Relaxed structures from a DFT study of these cases:
- atomic F on the Si-terminated CoSi2(111) surface; 2.0 F atoms/nm²
- subsurface interstitial F under the Si-terminated CoSi2(111) surface; 2.0 F atoms/nm²
- inward diffusion of F at the Si-terminated CoSi2(111) surface; 2.0 F atoms/nm²
- outward diffusion of F at the Si-terminated CoSi2(111) surface; 2.0 F atoms/nm²
- the transition state for diffusion of F into the Si-terminated CoSi2(111) surface; 2.0 F atoms/nm²

They can include metastable forms, forms that only their symmetry keeps from distorting, and reference structures, such as a clean host or a free molecule. Many lattices were held, and may come from another functional. Learned potentials proposed many of the starting structures, and made any amorphous part.

A slab (16 Co, 1 F and 32 Si atoms), relaxed in rev-vdW-DF2 with the first 12 atoms held:
49
Lattice="7.5604 0 0 -3.7802 6.5475 0 0 0 24.3" pbc="T T F"
Si 0 2.183 5.5
Si 3.78 2.183 5.5
Si -1.89 5.456 5.5
Si 1.89 5.456 5.5
Co 1.89 1.091 6.272
Co 5.67 1.091 6.272
Co 0 4.365 6.272
Co 3.78 4.365 6.272
Si 0 0 7.043
Si 3.78 0 7.043
Si -1.89 3.274 7.043
Si 1.89 3.274 7.043
Si 1.892 1.09 8.559
Si 5.668 1.09 8.559
Si 0 4.368 8.559
Si 3.78 4.365 8.563
Co 3.78 0 9.373
Co 1.892 3.275 9.37
Co 5.668 3.275 9.37
Co 3.78 6.545 9.37
Si 0 2.182 10.101
Si 3.78 2.182 10.12
Si -1.889 5.457 10.12
Si 1.89 5.457 10.12
Si 3.781 0 11.677
Si 1.895 3.276 11.677
Si 5.667 3.276 11.677
Si 3.781 6.543 11.677
Co 0.001 2.182 12.409
Co 3.781 2.188 12.444
Co -1.895 5.453 12.445
Co 1.896 5.453 12.445
Si 1.893 1.09 13.177
Si 5.669 1.09 13.177
Si 0.001 4.367 13.177
Si 3.781 4.365 13.213
Si 0.001 2.182 14.72
Si 3.781 2.179 14.78
Si -1.887 5.457 14.78
Si 1.888 5.457 14.78
Co 1.887 1.093 15.455
Co 5.676 1.093 15.455
Co 0.001 4.36 15.455
Co 3.781 4.364 15.516
Si 0.001 0.021 16.161
Si -1.872 3.263 16.161
Si 1.873 3.263 16.161
Si 0.001 6.547 16.244
F 0.002 6.547 17.88

A slab (16 Co, 1 F and 32 Si atoms), relaxed in rev-vdW-DF2 with the first 12 atoms held:
49
Lattice="7.5604 0 0 -3.7802 6.5475 0 0 0 24.3" pbc="T T F"
Si 0 2.183 5.5
Si 3.78 2.183 5.5
Si -1.89 5.456 5.5
Si 1.89 5.456 5.5
Co 1.89 1.091 6.272
Co 5.67 1.091 6.272
Co 0 4.365 6.272
Co 3.78 4.365 6.272
Si 0 0 7.043
Si 3.78 0 7.043
Si -1.89 3.274 7.043
Si 1.89 3.274 7.043
Si 1.893 1.089 8.563
Si 5.667 1.089 8.563
Si 0 4.369 8.563
Si 3.78 4.365 8.564
Co 3.78 0 9.36
Co 1.897 3.277 9.363
Co 5.663 3.278 9.364
Co 3.78 6.54 9.363
Si 0 2.182 10.095
Si 3.78 2.178 10.136
Si -1.886 5.459 10.136
Si 1.886 5.458 10.136
Si 1.896 3.277 11.674
Si 5.664 3.277 11.675
Si 0 6.547 11.66
Si 3.78 6.54 11.674
Co -0.001 2.182 12.384
Co 3.78 2.202 12.466
Co -1.908 5.446 12.466
Co 1.907 5.446 12.466
Si 1.852 1.112 13.235
Si 5.707 1.113 13.235
Si -0.001 4.321 13.235
Si 3.779 4.364 13.268
F 3.779 -0.001 14.269
Si -0.001 2.182 14.685
Si 3.779 2.268 14.819
Si -1.967 5.412 14.82
Si 1.964 5.413 14.82
Co 1.799 1.142 15.599
Co 5.76 1.143 15.6
Co -0.001 4.26 15.6
Co 3.779 4.364 15.624
Si -0.001 6.547 16.156
Si 1.923 3.292 16.32
Si 5.635 3.293 16.32
Si 3.779 6.507 16.32

A slab (16 Co, 1 F and 32 Si atoms), relaxed in rev-vdW-DF2 with the first 12 atoms held:
49
Lattice="7.5604 0 0 -3.7802 6.5475 0 0 0 24.3" pbc="T T F"
Si 0 2.183 5.5
Si 3.78 2.183 5.5
Si -1.89 5.456 5.5
Si 1.89 5.456 5.5
Co 1.89 1.091 6.272
Co 5.67 1.091 6.272
Co 0 4.365 6.272
Co 3.78 4.365 6.272
Si 0 0 7.043
Si 3.78 0 7.043
Si -1.89 3.274 7.043
Si 1.89 3.274 7.043
Si 1.887 1.088 8.563
Si 5.674 1.089 8.564
Si -0.006 4.368 8.56
Si 3.781 4.369 8.563
Co -1.885 3.278 9.364
Co 1.879 3.28 9.352
Co -3.779 6.547 9.372
Co -0.001 6.541 9.364
Si 0.001 2.18 10.139
Si 3.776 2.185 10.095
Si 1.893 5.457 10.139
Si -1.894 5.458 10.156
Si -1.887 3.294 11.668
Si 1.883 3.278 11.656
Si -3.767 6.54 11.683
Si -0.016 6.534 11.668
Co 3.751 2.2 12.386
Co 0.009 2.206 12.465
Co 1.874 5.437 12.465
Co -1.886 5.454 12.503
Si 5.601 1.131 13.066
Si 1.93 1.107 13.264
Si 3.787 4.323 13.264
Si -0.005 4.368 13.271
F 7.382 0.103 14.459
Si 3.912 2.106 14.723
Si 0.18 2.307 14.796
Si 1.872 5.238 14.796
Si -1.785 5.395 14.82
Co 5.838 0.994 15.37
Co 2.061 1.11 15.625
Co 3.849 4.208 15.624
Co 0.037 4.344 15.679
Si 3.944 0.004 16.234
Si 5.749 3.13 16.234
Si 1.945 3.242 16.391
Si -3.554 6.417 16.369

A slab (16 Co, 1 F and 32 Si atoms), relaxed in rev-vdW-DF2 with the first 12 atoms held:
49
Lattice="7.5604 0 0 -3.7802 6.5475 0 0 0 24.3" pbc="T T F"
Si 0 2.183 5.5
Si 3.78 2.183 5.5
Si -1.89 5.456 5.5
Si 1.89 5.456 5.5
Co 1.89 1.091 6.272
Co 5.67 1.091 6.272
Co 0 4.365 6.272
Co 3.78 4.365 6.272
Si 0 0 7.043
Si 3.78 0 7.043
Si -1.89 3.274 7.043
Si 1.89 3.274 7.043
Si 0.003 4.39 8.548
Si 1.852 1.109 8.561
Si 5.711 1.074 8.56
Si 3.779 4.351 8.563
Co 3.762 0.063 9.306
Co -1.875 3.25 9.378
Co 1.854 3.302 9.415
Co 3.798 6.492 9.428
Si 3.76 2.237 10.134
Si -1.808 5.394 10.133
Si 1.828 5.492 10.115
Si -0.01 2.16 10.17
Si 0.449 0.065 11.591
Si 3.763 0.172 11.552
Si 1.77 3.16 11.748
Si 5.728 3.169 11.672
Co 3.728 2.221 12.477
Co -1.498 5.348 12.525
Co 1.349 5.342 12.533
Co -0.044 1.97 12.553
F 3.298 5.366 12.558
Si 5.549 1.017 13.298
Si 1.94 0.993 13.374
Si 4.256 4.095 13.464
Si -0.028 4.006 13.574
Si -0.041 1.924 14.909
Si 3.741 2.002 14.881
Si 1.786 5.222 14.947
Si -1.813 5.315 14.946
Co 5.602 0.87 15.6
Co 3.778 4.207 15.601
Co 1.887 0.914 15.671
Co -0.041 4.095 15.833
Si 3.749 6.356 16.323
Si 5.597 3.037 16.376
Si 1.93 3.092 16.39
Si -0.011 6.34 16.439

A slab (16 Co, 1 F and 32 Si atoms), relaxed in rev-vdW-DF2 with the first 12 atoms held:
49
Lattice="7.5604 0 0 -3.7802 6.5475 0 0 0 24.3" pbc="T T F"
Si 0 2.183 5.5
Si 3.78 2.183 5.5
Si -1.89 5.456 5.5
Si 1.89 5.456 5.5
Co 1.89 1.091 6.272
Co 5.67 1.091 6.272
Co 0 4.365 6.272
Co 3.78 4.365 6.272
Si 0 0 7.043
Si 3.78 0 7.043
Si -1.89 3.274 7.043
Si 1.89 3.274 7.043
Si 1.884 1.111 8.56
Si 5.663 1.095 8.554
Si 0.002 4.364 8.554
Si 3.76 4.36 8.56
Co 7.531 0.016 9.345
Co 3.776 0.034 9.375
Co 1.886 3.276 9.404
Co 5.638 3.259 9.374
Si -1.959 5.496 10.011
Si 0.006 2.142 10.166
Si 3.769 2.189 10.175
Si 1.927 5.471 10.167
F -0.265 4.514 11.191
Si 3.967 0.091 11.716
Si 5.687 3.068 11.716
Si 1.969 3.229 11.74
Si -3.638 6.466 11.688
Co -1.652 5.321 12.411
Co 0.089 2.07 12.535
Co 3.823 2.159 12.544
Co 2.032 5.436 12.535
Si 1.986 0.97 13.272
Si 5.754 1.044 13.347
Si 3.934 4.344 13.272
Si 0.203 4.249 13.479
Si 3.906 2.111 14.843
Si -1.712 5.355 14.792
Si 0.134 2.094 14.866
Si 2.035 5.387 14.866
Co 2.028 0.983 15.569
Co 5.791 1.023 15.631
Co 3.944 4.302 15.569
Co 0.164 4.272 15.74
Si -1.761 3.201 16.335
Si 2.066 3.174 16.315
Si -3.641 6.468 16.29
Si 0.128 6.474 16.335

A slab (16 Co, 1 F and 32 Si atoms), relaxed in rev-vdW-DF2 with the first 12 atoms held:
49
Lattice="7.5604 0 0 -3.7802 6.5475 0 0 0 24.3" pbc="T T F"
Si 0 2.183 5.5
Si 3.78 2.183 5.5
Si -1.89 5.456 5.5
Si 1.89 5.456 5.5
Co 1.89 1.091 6.272
Co 5.67 1.091 6.272
Co 0 4.365 6.272
Co 3.78 4.365 6.272
Si 0 0 7.043
Si 3.78 0 7.043
Si -1.89 3.274 7.043
Si 1.89 3.274 7.043
Si 5.717 1.118 8.478
Si 3.735 4.339 8.547
Si 1.898 1.035 8.585
Si -0.045 4.4 8.584
Co 1.794 3.219 9.335
Co 5.625 3.311 9.374
Co 3.79 6.489 9.375
Co 3.849 0.04 9.469
Si -0.056 2.15 10.144
Si 3.653 2.304 10.162
Si 1.932 5.286 10.163
Si -1.894 5.454 10.216
F 5.245 0.846 10.713
Si 1.733 3.183 11.705
Si 5.525 3.23 11.735
Si 3.669 6.443 11.735
Si -0.223 6.419 11.889
Co -0.152 2.095 12.479
Co 3.596 2.11 12.509
Co 1.735 5.333 12.509
Co -2.074 5.35 12.564
Si 1.719 1.01 13.324
Si 5.522 1.006 13.328
Si -0.156 4.258 13.324
Si 3.617 4.271 13.341
Si -0.154 2.095 14.831
Si 3.629 2.098 14.838
Si 1.741 5.368 14.838
Si -2.045 5.368 14.864
Co 1.736 1.008 15.618
Co 5.521 1.006 15.621
Co -0.15 4.275 15.619
Co 3.624 4.275 15.644
Si 1.729 3.182 16.321
Si 5.521 3.181 16.32
Si -0.152 6.461 16.312
Si 3.625 6.466 16.32

A slab (16 Co, 1 F and 32 Si atoms), relaxed in rev-vdW-DF2 with the first 12 atoms held:
49
Lattice="7.5604 0 0 -3.7802 6.5475 0 0 0 24.3" pbc="T T F"
Si 0 2.183 5.5
Si 3.78 2.183 5.5
Si -1.89 5.456 5.5
Si 1.89 5.456 5.5
Co 1.89 1.091 6.272
Co 5.67 1.091 6.272
Co 0 4.365 6.272
Co 3.78 4.365 6.272
Si 0 0 7.043
Si 3.78 0 7.043
Si -1.89 3.274 7.043
Si 1.89 3.274 7.043
Si 3.779 4.365 8.542
Si 1.893 1.089 8.564
Si 5.666 1.09 8.564
Si -0.001 4.369 8.564
Co -0.001 0.038 9.372
Co 3.78 0 9.352
Co -1.86 3.256 9.372
Co 1.856 3.255 9.372
Si 3.78 2.141 10.149
Si -1.855 5.477 10.149
Si 1.853 5.478 10.148
Si -0.002 2.183 10.202
F 3.766 4.369 10.954
Si 0 0.042 11.739
Si 3.78 0 11.688
Si -1.855 3.254 11.738
Si 1.853 3.253 11.739
Co 3.779 2.148 12.517
Co -0.001 2.183 12.535
Co -1.861 5.474 12.517
Co 1.859 5.474 12.518
Si 1.884 1.094 13.317
Si 5.674 1.094 13.316
Si -0.001 4.36 13.317
Si 3.78 4.365 13.364
Si 0.002 2.181 14.84
Si 3.782 2.184 14.838
Si -1.89 5.454 14.838
Si 1.894 5.454 14.838
Co 1.891 1.091 15.618
Co 5.673 1.091 15.618
Co 0.002 4.363 15.618
Co 3.782 4.364 15.653
Si 3.781 0 16.31
Si -1.89 3.274 16.321
Si 1.894 3.274 16.321
Si -3.778 6.544 16.321

A slab (16 Co, 1 F and 32 Si atoms), relaxed in rev-vdW-DF2 with the first 12 atoms held:
49
Lattice="7.5604 0 0 -3.7802 6.5475 0 0 0 24.3" pbc="T T F"
Si 0 2.183 5.5
Si 3.78 2.183 5.5
Si -1.89 5.456 5.5
Si 1.89 5.456 5.5
Co 1.89 1.091 6.272
Co 5.67 1.091 6.272
Co 0 4.365 6.272
Co 3.78 4.365 6.272
Si 0 0 7.043
Si 3.78 0 7.043
Si -1.89 3.274 7.043
Si 1.89 3.274 7.043
Si 1.878 1.084 8.562
Si 5.678 1.089 8.558
Si 0.004 4.367 8.553
Si 3.782 4.372 8.558
Co -1.872 3.284 9.371
Co 1.879 3.275 9.365
Co -0.004 6.537 9.365
Co 3.77 6.541 9.384
Si 3.783 2.184 10.033
Si 1.878 5.449 10.14
Si 0.004 2.179 10.171
Si -1.891 5.46 10.171
Si -1.795 3.328 11.673
Si 1.893 3.303 11.669
Si 0.028 6.534 11.669
Si 3.712 6.508 11.67
Co 3.887 2.244 12.302
Co 0.012 2.158 12.535
Co 1.844 5.429 12.51
Co -1.904 5.479 12.535
Si 1.896 1.094 12.818
Si 5.682 1.046 13.253
Si -0.044 4.339 13.326
Si 3.748 4.397 13.253
F 2.566 1.487 14.491
Si 4.12 2.378 14.634
Si 1.8 5.403 14.843
Si -0.101 2.088 14.901
Si -2.021 5.417 14.901
Co 5.542 1.032 15.631
Co -0.081 4.318 15.626
Co 3.666 4.284 15.631
Co 1.609 0.93 16.145
Si 5.629 3.25 16.398
Si 1.772 3.284 16.461
Si -0.051 6.44 16.459
Si 3.537 6.407 16.481

A slab (16 Co, 1 F and 32 Si atoms), relaxed in rev-vdW-DF2 with the first 12 atoms held:
49
Lattice="7.5604 0 0 -3.7802 6.5475 0 0 0 24.3" pbc="T T F"
Si 0 2.183 5.5
Si 3.78 2.183 5.5
Si -1.89 5.456 5.5
Si 1.89 5.456 5.5
Co 1.89 1.091 6.272
Co 5.67 1.091 6.272
Co 0 4.365 6.272
Co 3.78 4.365 6.272
Si 0 0 7.043
Si 3.78 0 7.043
Si -1.89 3.274 7.043
Si 1.89 3.274 7.043
Si 1.909 1.103 8.554
Si 5.676 1.096 8.564
Si -0.01 4.359 8.562
Si 3.787 4.368 8.564
Co 0.04 0.023 9.353
Co 1.887 3.272 9.357
Co 5.659 3.267 9.392
Co -0.004 6.545 9.357
Si 1.917 5.472 10.07
Si 0 2.192 10.19
Si 3.747 2.164 10.177
Si -1.882 5.451 10.189
Si 0.072 0.042 11.67
Si 5.601 3.234 11.683
Si 1.864 3.261 11.661
Si -0.028 6.531 11.66
Co 2.025 5.536 12.276
Co -0.02 2.215 12.542
Co 3.727 2.151 12.512
Co -1.875 5.422 12.542
Si 1.841 1.062 13.322
Si 5.651 1.102 13.301
Si 3.777 4.342 13.3
Si -0.429 4.117 13.584
F 1.077 4.996 13.875
Si 3.656 2.11 14.825
Si -0.144 2.076 14.926
Si -2.054 5.382 14.926
Co 1.759 1.014 15.634
Co 5.506 0.995 15.656
Co 3.613 4.269 15.654
Si 1.691 5.341 15.709
Co -0.299 4.191 15.983
Si 3.699 6.5 16.355
Si 1.73 3.082 16.459
Si 5.38 3.107 16.464
Si -0.245 6.503 16.46

A slab (16 Co, 1 F and 32 Si atoms), relaxed in rev-vdW-DF2 with the first 12 atoms held:
49
Lattice="7.5604 0 0 -3.7802 6.5475 0 0 0 24.3" pbc="T T F"
Si 0 2.183 5.5
Si 3.78 2.183 5.5
Si -1.89 5.456 5.5
Si 1.89 5.456 5.5
Co 1.89 1.091 6.272
Co 5.67 1.091 6.272
Co 0 4.365 6.272
Co 3.78 4.365 6.272
Si 0 0 7.043
Si 3.78 0 7.043
Si -1.89 3.274 7.043
Si 1.89 3.274 7.043
Si 0.006 4.369 8.549
Si 1.885 1.091 8.564
Si 5.672 1.088 8.552
Si 3.772 4.367 8.557
Co -1.882 3.274 9.352
Co 1.881 3.291 9.375
Co 0.018 6.537 9.365
Co 3.758 6.542 9.395
Si 3.776 2.181 10.092
Si -1.885 5.458 10.11
Si 0 2.187 10.154
Si 1.881 5.453 10.221
Si -1.878 3.278 11.667
Si 1.878 3.281 11.68
Si 0.003 6.535 11.671
Si 3.741 6.544 11.706
Co 3.796 2.184 12.363
Co -1.906 5.46 12.404
Co -0.01 2.179 12.481
Co 1.865 5.443 12.576
Si 1.896 1.092 13.172
Si -0.037 4.371 13.226
Si 3.784 4.381 13.213
Si 5.667 1.074 13.273
Si 3.771 2.202 14.577
Si -1.922 5.507 14.708
Si -0.045 2.221 14.772
Co 1.912 1.135 15.489
Co -0.042 4.401 15.504
Co 3.721 4.365 15.511
Co 5.614 1.21 15.604
Si 0.018 0.043 16.07
Si -1.9 3.38 16.12
Si 1.824 3.27 16.174
F 0.837 5.97 16.601
Si 3.72 1.962 16.997
Si 2.299 5.263 17.47
